Relaxed structures from a DFT study of F on C's site at the Si core of the basal 30° Shockley partial in SiC (P63mc)

They can include metastable forms and reference structures, such as a clean host or a free molecule. Learned potentials proposed many of the starting structures, and made any amorphous part.

The defect in the perfect supercell (C447FSi448, net moment 1 μB), relaxed in r2SCAN:
896
Lattice="18.6574 -20.1532 -1.5388 18.6574 20.1532 1.5388 0 0 12.3107" pbc="T T T"
Si 17.773 -17.634 -0.011
C 17.775 -15.739 -0.002
Si 15.995 -15.113 0.002
Si 21.328 -15.104 -0.01
C 15.994 -13.225 0.001
C 21.324 -13.218 -0.003
Si 14.216 -12.594 0.001
Si 19.547 -12.589 -0.003
Si 24.878 -12.591 -0.005
C 14.215 -10.7 0
C 19.546 -10.696 -0.001
C 24.877 -10.697 -0.002
Si 10.661 -10.076 -0.001
Si 15.992 -10.074 -0.001
Si 21.323 -10.072 -0.002
Si 26.654 -10.075 -0.001
C 10.661 -8.188 -0.002
C 15.991 -8.186 -0.001
C 21.323 -8.185 -0.001
C 26.654 -8.187 0.001
Si 7.107 -7.559 -0.004
Si 12.437 -7.556 -0.002
Si 17.768 -7.555 -0.001
Si 23.1 -7.555 0
Si 28.431 -7.557 0.003
C 7.107 -5.664 -0.007
C 12.437 -5.662 -0.003
C 17.768 -5.661 -0.001
C 23.1 -5.661 0.002
C 28.43 -5.662 0.007
Si 5.329 -5.043 -0.007
Si 10.659 -5.038 -0.005
Si 15.991 -5.038 -0.002
Si 21.323 -5.037 0
Si 26.654 -5.038 0.005
Si 31.986 -5.039 0.009
C 5.334 -3.153 -0.016
C 10.659 -3.15 -0.007
C 15.991 -3.15 -0.003
C 21.323 -3.149 0.001
C 26.654 -3.15 0.006
C 31.989 -3.15 0.013
Si 3.564 -2.513 -0.027
Si 8.882 -2.519 -0.01
Si 14.214 -2.519 -0.004
Si 19.546 -2.519 -0.001
Si 24.878 -2.519 0.004
Si 30.212 -2.519 0.01
C 8.883 -0.623 -0.012
C 14.214 -0.625 -0.005
C 19.546 -0.625 -0.001
C 24.878 -0.624 0.004
C 30.217 -0.623 0.01
Si 21.323 -0.001 0.001
Si 26.655 -0.001 0.006
Si 31.997 0.001 0.015
C 35.66 -0.6 0.058
Si 2.621 0.083 1.33
C 18.658 -18.298 1.534
Si 20.443 -17.635 1.521
C 15.105 -15.738 1.542
C 20.431 -15.74 1.527
Si 18.659 -15.11 1.533
C 13.328 -13.226 1.541
C 18.658 -13.223 1.537
C 23.989 -13.22 1.535
Si 16.881 -12.592 1.539
Si 22.213 -12.589 1.535
C 11.55 -10.7 1.539
C 16.881 -10.698 1.538
C 22.212 -10.696 1.537
Si 13.326 -10.076 1.538
Si 18.657 -10.073 1.538
Si 23.989 -10.073 1.537
C 7.995 -8.189 1.536
C 13.326 -8.187 1.537
C 18.657 -8.186 1.538
C 23.988 -8.185 1.539
C 29.319 -8.188 1.542
Si 9.771 -7.556 1.536
Si 15.102 -7.556 1.537
Si 20.434 -7.555 1.538
Si 25.766 -7.556 1.54
C 9.77 -5.662 1.534
C 15.102 -5.661 1.537
C 20.434 -5.661 1.539
C 25.765 -5.661 1.543
C 31.096 -5.663 1.547
Si 7.992 -5.038 1.532
Si 13.325 -5.038 1.535
Si 18.657 -5.037 1.538
Si 23.988 -5.037 1.541
Si 29.32 -5.039 1.546
C 7.99 -3.148 1.529
C 13.325 -3.15 1.534
C 18.657 -3.149 1.538
C 23.989 -3.149 1.542
C 29.321 -3.15 1.547
Si 6.211 -2.517 1.524
Si 11.547 -2.519 1.532
Si 16.88 -2.519 1.536
Si 22.212 -2.519 1.54
Si 27.544 -2.519 1.545
C 6.209 -0.621 1.516
C 11.548 -0.624 1.531
C 16.88 -0.625 1.536
C 22.212 -0.625 1.54
C 27.545 -0.624 1.544
C 32.893 -0.622 1.55
Si 7.99 0.001 1.526
Si 13.325 -0.001 1.533
Si 18.657 -0.002 1.538
Si 23.989 -0.001 1.542
Si 29.323 -0.001 1.546
C 2.679 1.949 1.506
C 7.994 1.89 1.527
C 13.326 1.887 1.534
C 18.657 1.886 1.538
C 23.989 1.887 1.542
C 29.322 1.888 1.546
C 34.657 1.892 1.549
Si 4.453 2.541 1.52
Si 9.772 2.52 1.531
Si 15.103 2.517 1.536
Si 20.434 2.517 1.54
Si 25.766 2.518 1.543
Si 31.098 2.52 1.547
C 4.451 4.433 1.527
C 9.773 4.415 1.533
C 15.103 4.411 1.537
C 20.435 4.411 1.54
C 25.766 4.413 1.542
C 31.098 4.415 1.544
Si 7.997 5.04 1.532
Si 13.326 5.036 1.536
Si 18.657 5.034 1.539
Si 23.989 5.035 1.541
Si 29.32 5.038 1.543
C 7.996 6.929 1.535
C 13.326 6.924 1.538
C 18.657 6.921 1.539
C 23.989 6.923 1.54
C 29.32 6.927 1.541
Si 11.55 7.557 1.537
Si 16.88 7.552 1.539
Si 22.212 7.553 1.539
Si 27.542 7.557 1.54
C 16.88 9.446 1.541
C 22.212 9.446 1.538
C 11.549 9.451 1.539
C 27.542 9.452 1.538
Si 13.326 10.074 1.541
Si 18.658 10.068 1.54
Si 23.988 10.072 1.537
C 13.326 11.963 1.544
C 18.657 11.954 1.54
C 23.989 11.959 1.535
Si 15.104 12.592 1.545
Si 20.438 12.58 1.533
C 15.104 14.489 1.548
C 20.445 14.466 1.519
C 18.648 16.996 1.502
Si 32.88 -2.519 1.551
Si 34.676 0.007 1.56
Si 18.669 15.089 1.554
Si 16.904 17.655 1.558
C 3.453 -0.6 2.984
Si 5.28 0.006 3.03
Si 17.759 -17.628 3.092
C 17.77 -15.739 3.073
Si 15.99 -15.113 3.08
Si 21.322 -15.113 3.068
C 15.993 -13.225 3.079
C 21.323 -13.224 3.072
Si 14.215 -12.594 3.079
Si 19.547 -12.591 3.075
Si 24.878 -12.591 3.073
C 14.215 -10.7 3.077
C 19.546 -10.698 3.076
C 24.877 -10.697 3.076
Si 10.661 -10.076 3.077
Si 15.992 -10.075 3.077
Si 21.323 -10.073 3.075
Si 26.654 -10.075 3.077
C 10.66 -8.188 3.075
C 15.991 -8.187 3.076
C 21.323 -8.185 3.077
C 26.654 -8.187 3.079
Si 7.104 -7.556 3.074
Si 12.437 -7.556 3.075
Si 17.768 -7.555 3.076
Si 23.1 -7.555 3.078
Si 28.431 -7.557 3.081
C 7.102 -5.659 3.071
C 12.436 -5.662 3.074
C 17.768 -5.661 3.076
C 23.1 -5.661 3.079
C 28.431 -5.662 3.084
Si 5.32 -5.036 3.067
Si 10.658 -5.038 3.072
Si 15.991 -5.038 3.075
Si 21.323 -5.037 3.078
Si 26.654 -5.038 3.082
Si 31.985 -5.041 3.087
C 5.315 -3.14 3.064
C 10.658 -3.149 3.07
C 15.991 -3.15 3.075
C 21.323 -3.149 3.079
C 26.655 -3.15 3.083
C 31.986 -3.15 3.089
Si 3.533 -2.498 3.055
Si 8.879 -2.518 3.067
Si 14.214 -2.519 3.073
Si 19.546 -2.519 3.077
Si 24.878 -2.519 3.081
Si 30.209 -2.52 3.086
C 8.879 -0.623 3.063
C 14.214 -0.625 3.072
C 19.546 -0.625 3.077
C 24.878 -0.624 3.081
C 30.211 -0.624 3.085
Si 10.657 -0.001 3.068
Si 15.991 -0.002 3.074
Si 21.324 -0.001 3.078
Si 26.655 -0.001 3.083
Si 31.987 -0.002 3.089
C 5.321 1.894 3.059
C 10.659 1.888 3.07
C 15.992 1.886 3.075
C 21.324 1.886 3.079
C 26.655 1.888 3.083
C 31.987 1.888 3.087
Si 7.103 2.519 3.065
Si 12.437 2.518 3.072
Si 17.769 2.517 3.077
Si 23.101 2.517 3.08
Si 28.432 2.519 3.084
Si 33.761 2.522 3.087
C 7.107 4.416 3.07
C 12.437 4.412 3.074
C 17.769 4.411 3.077
C 23.101 4.412 3.08
C 28.432 4.413 3.082
Si 5.334 5.046 3.069
Si 10.661 5.037 3.073
Si 15.992 5.034 3.076
Si 21.323 5.034 3.079
Si 26.654 5.037 3.081
Si 31.984 5.039 3.082
C 10.661 6.926 3.075
C 15.991 6.922 3.078
C 21.323 6.922 3.078
C 26.654 6.925 3.079
Si 8.885 7.559 3.074
Si 14.214 7.553 3.077
Si 19.546 7.552 3.078
Si 24.877 7.555 3.078
Si 30.207 7.558 3.079
C 14.213 9.447 3.079
C 19.546 9.445 3.079
C 24.877 9.45 3.077
C 8.884 9.454 3.076
Si 10.662 10.076 3.078
Si 15.99 10.067 3.08
Si 21.323 10.068 3.078
Si 26.653 10.076 3.077
C 15.987 11.952 3.083
C 21.324 11.955 3.076
Si 12.439 12.595 3.083
Si 17.763 12.578 3.08
Si 23.101 12.59 3.075
C 17.753 14.465 3.082
C 23.1 14.479 3.07
Si 15.992 15.108 3.086
Si 21.306 15.09 3.07
C 16.002 17.007 3.092
C 21.363 16.998 3.059
Si 19.533 17.077 3.102
C 35.464 -0.627 3.154
Si 37.164 0.02 3.327
F 19.162 19.244 3.68
C 18.652 -18.261 4.624
Si 20.432 -17.629 4.607
C 15.103 -15.735 4.622
C 20.433 -15.735 4.608
Si 18.658 -15.111 4.614
C 13.327 -13.225 4.619
C 18.657 -13.223 4.613
C 23.989 -13.223 4.61
Si 16.88 -12.592 4.617
Si 22.212 -12.592 4.611
C 11.55 -10.7 4.616
C 16.881 -10.698 4.616
C 22.212 -10.697 4.613
Si 13.326 -10.075 4.616
Si 18.657 -10.073 4.614
Si 23.989 -10.074 4.614
C 7.995 -8.188 4.613
C 13.326 -8.187 4.614
C 18.657 -8.185 4.615
C 23.988 -8.186 4.616
C 29.318 -8.188 4.62
Si 9.771 -7.556 4.613
Si 15.102 -7.556 4.614
Si 20.434 -7.554 4.615
Si 25.766 -7.556 4.618
C 9.769 -5.661 4.611
C 15.102 -5.661 4.614
C 20.434 -5.66 4.616
C 25.766 -5.661 4.62
C 31.095 -5.663 4.626
Si 7.991 -5.037 4.609
Si 13.325 -5.038 4.613
Si 18.657 -5.037 4.615
Si 23.989 -5.037 4.619
Si 29.32 -5.039 4.624
C 7.988 -3.147 4.605
C 13.325 -3.15 4.611
C 18.657 -3.149 4.615
C 23.989 -3.149 4.619
C 29.32 -3.149 4.625
Si 6.208 -2.517 4.599
Si 11.547 -2.519 4.609
Si 16.88 -2.519 4.614
Si 22.212 -2.519 4.618
Si 27.543 -2.519 4.623
Si 32.862 -2.526 4.637
C 6.189 -0.62 4.578
C 11.548 -0.624 4.606
C 16.88 -0.625 4.613
C 22.213 -0.625 4.618
C 27.544 -0.624 4.622
C 32.841 -0.629 4.648
Si 2.641 0.007 4.582
Si 7.979 0 4.593
Si 13.325 -0.001 4.61
Si 18.658 -0.002 4.615
Si 23.99 -0.001 4.62
Si 29.32 -0.001 4.626
C 2.658 1.893 4.602
C 7.99 1.889 4.603
C 13.325 1.887 4.611
C 18.658 1.886 4.616
C 23.99 1.887 4.62
C 29.321 1.888 4.624
C 34.641 1.891 4.634
Si 4.439 2.523 4.601
Si 9.77 2.518 4.607
Si 15.103 2.517 4.614
Si 20.435 2.517 4.617
Si 25.767 2.518 4.621
Si 31.096 2.519 4.626
C 4.441 4.418 4.606
C 9.772 4.414 4.611
C 15.103 4.411 4.615
C 20.435 4.411 4.617
C 25.767 4.412 4.62
C 31.097 4.414 4.622
Si 7.996 5.039 4.609
Si 13.326 5.035 4.614
Si 18.657 5.034 4.617
Si 23.989 5.035 4.619
Si 29.319 5.038 4.621
C 7.996 6.928 4.612
C 13.326 6.923 4.615
C 18.657 6.921 4.617
C 23.989 6.923 4.617
C 29.319 6.926 4.619
Si 11.55 7.557 4.614
Si 16.88 7.552 4.617
Si 22.212 7.553 4.617
Si 27.542 7.557 4.618
C 16.879 9.445 4.619
C 22.212 9.446 4.617
C 11.549 9.451 4.617
C 27.542 9.452 4.616
Si 13.326 10.073 4.618
Si 18.657 10.067 4.619
Si 23.988 10.072 4.616
C 13.326 11.962 4.621
C 18.656 11.954 4.621
C 23.988 11.96 4.615
Si 15.103 12.589 4.622
Si 20.437 12.579 4.62
C 15.103 14.487 4.626
C 20.44 14.465 4.628
Si 18.652 15.064 4.627
C 0.866 -0.628 4.696
Si 34.594 0.002 4.674
C 18.615 16.947 4.689
Si 16.86 17.619 4.653
Si 21.324 -15.109 6.146
C 21.324 -13.221 6.149
Si 24.878 -12.592 6.149
C 7.106 -5.662 6.149
Si 5.329 -5.039 6.148
Si 10.659 -5.038 6.149
C 5.326 -3.149 6.142
C 10.658 -3.149 6.147
Si 3.549 -2.519 6.139
Si 8.88 -2.518 6.142
C 3.546 -0.622 6.116
C 8.876 -0.623 6.133
C 14.214 -0.625 6.149
Si 5.324 0.001 6.129
Si 10.656 -0.001 6.142
C 5.327 1.891 6.138
C 10.659 1.888 6.146
Si 7.106 2.521 6.143
Si 12.437 2.518 6.149
C 7.107 4.416 6.147
Si 5.331 5.041 6.146
C 23.098 14.49 6.15
C 21.312 17.007 6.142
Si 17.766 -17.624 6.161
C 17.768 -15.731 6.153
Si 15.991 -15.109 6.16
C 15.992 -13.222 6.157
Si 14.214 -12.593 6.157
Si 19.547 -12.589 6.151
C 14.215 -10.699 6.155
C 19.546 -10.696 6.153
C 24.877 -10.698 6.152
Si 10.661 -10.076 6.154
Si 15.991 -10.074 6.154
Si 21.324 -10.072 6.152
Si 26.654 -10.075 6.154
C 10.661 -8.188 6.152
C 15.991 -8.186 6.154
C 21.323 -8.185 6.154
C 26.654 -8.187 6.157
Si 7.106 -7.558 6.152
Si 12.437 -7.556 6.153
Si 17.768 -7.555 6.154
Si 23.1 -7.554 6.155
Si 28.431 -7.557 6.159
C 12.436 -5.661 6.151
C 17.768 -5.661 6.154
C 23.1 -5.66 6.157
C 28.431 -5.662 6.162
Si 15.991 -5.038 6.153
Si 21.323 -5.037 6.156
Si 26.654 -5.038 6.16
Si 31.982 -5.042 6.168
C 31.978 -3.153 6.175
C 15.991 -3.15 6.152
C 21.323 -3.149 6.156
C 26.655 -3.149 6.162
Si 14.214 -2.519 6.15
Si 19.546 -2.519 6.155
Si 24.878 -2.519 6.159
Si 30.204 -2.52 6.169
C 19.546 -0.625 6.154
C 24.879 -0.624 6.159
C 30.198 -0.625 6.172
C 35.524 -0.625 6.189
Si 15.991 -0.002 6.152
Si 21.324 -0.001 6.156
Si 26.656 -0.001 6.162
Si 31.968 -0.001 6.182
Si 37.301 0.002 6.213
C 15.992 1.886 6.152
C 21.324 1.886 6.156
C 26.656 1.887 6.161
C 31.981 1.889 6.169
Si 17.769 2.517 6.154
Si 23.101 2.517 6.158
Si 28.432 2.519 6.163
Si 33.755 2.526 6.172
C 12.437 4.412 6.152
C 17.769 4.411 6.155
C 23.101 4.411 6.157
C 28.432 4.413 6.16
Si 10.661 5.037 6.15
Si 15.992 5.034 6.154
Si 21.323 5.034 6.156
Si 26.654 5.037 6.159
Si 31.983 5.04 6.161
C 10.661 6.926 6.152
C 15.991 6.922 6.155
C 21.323 6.922 6.156
C 26.654 6.925 6.157
Si 8.885 7.559 6.151
Si 14.214 7.554 6.155
Si 19.546 7.551 6.156
Si 24.877 7.555 6.156
Si 30.207 7.559 6.157
C 14.213 9.447 6.157
C 19.546 9.444 6.158
C 24.877 9.449 6.155
C 8.885 9.453 6.154
Si 10.662 10.076 6.156
Si 15.99 10.068 6.158
Si 21.324 10.067 6.157
Si 26.653 10.076 6.154
C 15.987 11.954 6.162
C 21.324 11.952 6.158
Si 12.438 12.594 6.161
Si 17.764 12.578 6.166
Si 23.098 12.593 6.152
C 17.758 14.46 6.174
Si 15.989 15.1 6.171
Si 21.32 15.108 6.152
C 15.977 16.991 6.183
Si 19.53 17.618 6.183
C 18.661 -18.256 7.691
Si 20.438 -17.625 7.68
C 15.104 -15.736 7.699
C 20.436 -15.73 7.684
Si 18.659 -15.103 7.688
C 13.327 -13.225 7.696
C 18.659 -13.217 7.69
C 23.99 -13.221 7.687
Si 16.881 -12.589 7.694
Si 22.214 -12.587 7.687
C 11.55 -10.7 7.693
C 16.88 -10.696 7.693
C 22.212 -10.694 7.69
Si 13.326 -10.075 7.693
Si 18.657 -10.072 7.692
Si 23.989 -10.073 7.691
C 7.996 -8.189 7.691
C 13.326 -8.187 7.692
C 18.657 -8.185 7.692
C 23.989 -8.185 7.694
C 29.318 -8.188 7.698
Si 9.772 -7.557 7.691
Si 15.102 -7.555 7.692
Si 20.434 -7.554 7.693
Si 25.766 -7.555 7.696
C 9.772 -5.662 7.689
C 15.102 -5.661 7.692
C 20.434 -5.66 7.694
C 25.765 -5.661 7.698
C 31.095 -5.664 7.706
Si 7.995 -5.039 7.687
Si 13.325 -5.038 7.69
Si 18.657 -5.037 7.693
Si 23.989 -5.037 7.696
Si 29.319 -5.039 7.703
C 7.995 -3.15 7.683
C 13.325 -3.15 7.689
C 18.657 -3.149 7.693
C 23.989 -3.149 7.697
C 29.319 -3.15 7.707
Si 6.219 -2.519 7.678
Si 11.548 -2.519 7.685
Si 16.88 -2.519 7.691
Si 22.212 -2.519 7.695
Si 27.542 -2.519 7.703
Si 32.871 -2.521 7.712
C 0.893 -0.628 7.705
C 6.223 -0.623 7.664
C 11.548 -0.624 7.682
C 16.88 -0.625 7.691
C 22.212 -0.625 7.695
C 27.543 -0.624 7.705
C 32.87 -0.625 7.715
Si 2.669 0 7.664
Si 7.998 0 7.675
Si 13.325 -0.001 7.686
Si 18.657 -0.002 7.693
Si 23.99 -0.001 7.698
Si 29.319 -0.001 7.711
Si 34.643 0 7.726
C 2.666 1.891 7.678
C 7.996 1.89 7.68
C 13.326 1.887 7.688
C 18.657 1.886 7.693
C 23.99 1.887 7.697
C 29.32 1.888 7.705
C 34.648 1.891 7.708
Si 4.444 2.522 7.679
Si 9.773 2.52 7.685
Si 15.103 2.517 7.691
Si 20.434 2.517 7.695
Si 25.766 2.518 7.699
Si 31.096 2.52 7.708
C 4.443 4.418 7.684
C 9.773 4.415 7.688
C 15.103 4.411 7.692
C 20.434 4.41 7.695
C 25.767 4.412 7.698
C 31.096 4.415 7.701
Si 7.997 5.04 7.686
Si 13.326 5.036 7.691
Si 18.657 5.034 7.694
Si 23.989 5.035 7.696
Si 29.319 5.038 7.699
C 7.997 6.928 7.689
C 13.326 6.924 7.693
C 18.657 6.921 7.695
C 23.989 6.923 7.695
C 29.319 6.927 7.696
Si 11.55 7.557 7.692
Si 16.88 7.553 7.695
Si 22.212 7.552 7.695
Si 27.542 7.557 7.695
C 16.88 9.446 7.697
C 22.213 9.445 7.696
C 11.549 9.451 7.694
C 27.542 9.452 7.693
Si 13.326 10.073 7.696
Si 18.658 10.067 7.698
Si 23.988 10.073 7.693
C 13.325 11.962 7.7
C 18.658 11.953 7.701
C 23.988 11.963 7.691
Si 15.102 12.589 7.702
Si 20.434 12.588 7.694
C 15.099 14.484 7.709
C 20.432 14.486 7.692
Si 18.651 15.099 7.702
C 18.647 16.991 7.713
Si 16.873 17.627 7.716
Si 17.772 -17.612 9.225
C 17.769 -15.721 9.224
Si 15.992 -15.106 9.234
Si 21.329 -15.097 9.218
C 15.991 -13.22 9.234
C 21.326 -13.213 9.224
Si 14.214 -12.591 9.234
Si 19.547 -12.587 9.23
Si 24.878 -12.59 9.226
C 14.214 -10.698 9.233
C 19.546 -10.695 9.231
C 24.877 -10.696 9.23
Si 10.661 -10.076 9.232
Si 15.991 -10.073 9.232
Si 21.323 -10.072 9.23
Si 26.654 -10.075 9.232
C 10.661 -8.188 9.23
C 15.991 -8.186 9.231
C 21.323 -8.184 9.232
C 26.654 -8.186 9.235
Si 7.108 -7.559 9.229
Si 12.437 -7.556 9.231
Si 17.768 -7.555 9.232
Si 23.1 -7.554 9.233
Si 28.431 -7.557 9.237
C 7.109 -5.664 9.226
C 12.438 -5.662 9.229
C 17.768 -5.661 9.232
C 23.1 -5.66 9.235
C 28.43 -5.662 9.241
Si 5.332 -5.041 9.225
Si 10.661 -5.039 9.227
Si 15.991 -5.038 9.231
Si 21.323 -5.037 9.233
Si 26.654 -5.038 9.238
Si 31.986 -5.039 9.245
C 5.334 -3.151 9.219
C 10.661 -3.15 9.225
C 15.991 -3.15 9.23
C 21.323 -3.149 9.234
C 26.654 -3.15 9.24
Si 3.56 -2.521 9.215
Si 8.885 -2.519 9.221
Si 14.213 -2.519 9.228
Si 19.546 -2.519 9.232
Si 24.877 -2.519 9.237
Si 30.211 -2.519 9.247
C 3.576 -0.624 9.183
C 8.889 -0.624 9.214
C 14.213 -0.625 9.227
C 19.546 -0.625 9.232
C 24.878 -0.624 9.238
Si 0.007 0.005 9.226
Si 5.346 0.002 9.204
Si 10.663 0 9.221
Si 15.991 -0.002 9.229
Si 21.323 -0.001 9.234
Si 26.654 -0.001 9.241
C 5.335 1.892 9.215
C 10.662 1.889 9.224
C 15.991 1.886 9.23
C 21.323 1.886 9.234
C 26.655 1.888 9.239
C 31.988 1.889 9.247
Si 7.111 2.523 9.22
Si 12.438 2.519 9.227
Si 17.768 2.517 9.232
Si 23.101 2.517 9.236
Si 28.431 2.519 9.242
Si 33.763 2.521 9.247
C 7.11 4.417 9.224
C 12.438 4.413 9.229
C 17.768 4.411 9.233
C 23.101 4.411 9.235
C 28.431 4.414 9.238
Si 5.334 5.043 9.223
Si 10.662 5.038 9.228
Si 15.992 5.035 9.232
Si 21.323 5.034 9.234
Si 26.654 5.037 9.236
Si 31.984 5.04 9.239
C 10.661 6.927 9.23
C 15.991 6.923 9.233
C 21.323 6.921 9.233
C 26.654 6.925 9.234
Si 8.885 7.559 9.229
Si 14.215 7.555 9.232
Si 19.547 7.551 9.234
Si 24.877 7.555 9.233
Si 30.207 7.559 9.235
C 14.214 9.449 9.235
C 19.547 9.444 9.235
C 24.878 9.45 9.232
C 8.884 9.454 9.232
Si 10.662 10.076 9.233
Si 15.992 10.071 9.236
Si 21.324 10.07 9.233
Si 26.653 10.075 9.232
C 15.991 11.959 9.24
C 21.324 11.959 9.232
Si 12.438 12.595 9.239
Si 17.768 12.588 9.239
Si 23.099 12.593 9.23
C 17.767 14.482 9.243
C 23.099 14.489 9.226
Si 15.991 15.109 9.246
Si 21.321 15.111 9.227
C 21.322 17.002 9.221
Si 19.544 17.626 9.241
C 31.987 -3.149 9.251
C 30.217 -0.624 9.25
C 35.55 -0.623 9.255
Si 31.998 0 9.259
C 15.99 17 9.254
Si 20.447 -17.584 10.747
C 0.934 -0.627 10.708
C 6.238 -0.623 10.741
Si 2.699 0.003 10.709
C 18.675 -18.205 10.752
C 15.107 -15.736 10.775
C 20.442 -15.705 10.754
Si 18.66 -15.104 10.764
C 13.328 -13.225 10.774
C 18.657 -13.218 10.77
C 23.99 -13.218 10.765
Si 16.88 -12.589 10.772
Si 22.213 -12.588 10.767
C 11.55 -10.7 10.772
C 16.88 -10.696 10.771
C 22.212 -10.695 10.769
Si 13.326 -10.075 10.772
Si 18.657 -10.072 10.771
Si 23.989 -10.073 10.77
C 7.996 -8.19 10.769
C 13.326 -8.187 10.77
C 18.657 -8.185 10.771
C 23.988 -8.185 10.772
C 29.319 -8.188 10.775
Si 9.772 -7.557 10.769
Si 15.102 -7.555 10.77
Si 20.434 -7.554 10.771
Si 25.765 -7.555 10.774
C 9.773 -5.663 10.766
C 15.103 -5.661 10.77
C 20.434 -5.66 10.772
C 25.765 -5.661 10.776
C 31.095 -5.663 10.782
Si 7.996 -5.04 10.765
Si 13.325 -5.038 10.768
Si 18.657 -5.037 10.771
Si 23.988 -5.037 10.774
Si 29.32 -5.039 10.78
C 7.999 -3.151 10.76
C 13.325 -3.15 10.767
C 18.657 -3.15 10.771
C 23.988 -3.149 10.775
C 29.321 -3.15 10.783
Si 6.224 -2.52 10.756
Si 11.548 -2.519 10.765
Si 16.879 -2.519 10.769
Si 22.212 -2.519 10.773
Si 27.544 -2.519 10.779
Si 32.884 -2.518 10.79
C 11.548 -0.624 10.763
C 16.88 -0.625 10.769
C 22.212 -0.625 10.773
C 27.546 -0.624 10.779
C 32.908 -0.621 10.801
Si 8.006 0.001 10.752
Si 13.325 -0.001 10.766
Si 18.657 -0.002 10.771
Si 23.989 -0.001 10.775
Si 29.323 0 10.784
Si 34.703 0.006 10.814
C 2.674 1.898 10.752
C 8 1.891 10.758
C 13.326 1.887 10.767
C 18.657 1.886 10.771
C 23.989 1.887 10.775
C 29.322 1.889 10.781
C 34.662 1.894 10.785
Si 4.45 2.528 10.754
Si 9.775 2.521 10.763
Si 15.103 2.517 10.769
Si 20.434 2.517 10.773
Si 25.766 2.519 10.777
Si 31.098 2.521 10.783
C 4.446 4.423 10.761
C 9.774 4.415 10.766
C 15.103 4.412 10.77
C 20.434 4.41 10.773
C 25.766 4.413 10.775
C 31.097 4.415 10.778
Si 7.999 5.041 10.764
Si 13.326 5.036 10.769
Si 18.657 5.034 10.772
Si 23.989 5.035 10.774
Si 29.32 5.039 10.777
C 7.997 6.93 10.767
C 13.326 6.924 10.771
C 18.657 6.921 10.772
C 23.989 6.923 10.772
C 29.32 6.927 10.774
Si 11.55 7.557 10.77
Si 16.88 7.553 10.772
Si 22.212 7.552 10.772
Si 27.542 7.557 10.773
C 16.88 9.447 10.774
C 22.213 9.445 10.771
C 11.549 9.452 10.772
C 27.542 9.452 10.771
Si 13.327 10.074 10.774
Si 18.658 10.069 10.774
Si 23.989 10.073 10.77
C 13.327 11.963 10.777
C 18.659 11.956 10.774
C 23.989 11.961 10.768
Si 15.104 12.594 10.78
Si 20.435 12.589 10.771
C 15.104 14.491 10.786
C 20.435 14.484 10.766
Si 18.657 15.105 10.779
C 18.66 16.996 10.777
Si 16.887 17.633 10.79
C 3.603 -0.625 12.225
Si 5.354 0.006 12.275
Si 10.66 0 12.302
Si 15.991 -0.002 12.307
Si 0.199 0.082 12.26
C 5.337 1.897 12.292
C 10.661 1.889 12.303
C 15.991 1.886 12.308
C 21.323 1.886 12.312
C 26.655 1.888 12.316
C 31.99 1.89 12.321
Si 7.112 2.525 12.296
Si 12.438 2.518 12.306
Si 17.769 2.517 12.31
Si 23.1 2.517 12.313
Si 28.432 2.519 12.318
Si 33.766 2.523 12.319
C 7.111 4.419 12.301
C 12.438 4.413 12.307
C 17.768 4.411 12.31
C 23.101 4.412 12.313
C 28.432 4.414 12.316
Si 5.336 5.049 12.299
Si 10.662 5.038 12.306
Si 15.992 5.035 12.309
Si 21.323 5.034 12.311
Si 26.654 5.037 12.314
Si 31.986 5.04 12.315
C 10.661 6.927 12.308
C 15.991 6.922 12.31
C 21.323 6.922 12.311
C 26.654 6.925 12.312
Si 8.885 7.559 12.307
Si 14.215 7.555 12.31
Si 19.546 7.552 12.311
Si 24.877 7.555 12.311
Si 30.207 7.559 12.312
C 14.214 9.449 12.312
C 19.547 9.444 12.312
C 24.877 9.449 12.309
C 8.884 9.454 12.309
Si 10.662 10.076 12.311
Si 15.992 10.071 12.313
Si 21.324 10.067 12.309
Si 26.653 10.075 12.309
C 15.991 11.958 12.316
C 21.326 11.952 12.306
Si 12.439 12.595 12.316
Si 17.768 12.587 12.312
Si 23.1 12.59 12.307
C 17.769 14.476 12.315
C 23.103 14.486 12.302
Si 16 15.115 12.325
Si 21.327 15.105 12.301
C 16.002 17.011 12.334
C 21.328 16.998 12.297
Si 19.559 17.637 12.299
